Relaxed crystal structures

Mo2Be3B2 (Cmmm), relaxed in r2SCAN:
{"group": "Cmmm", "cell": {"a": 3.019, "b": 15.058, "c": 3.082}, "sites": [["Mo", "4j", 0, 0.3319, 0.5], ["B", "4i", 0, 0.2159, 0], ["Be", "4i", 0, 0.0785, 0], ["Be", "2c", 0.5, 0, 0.5]]}
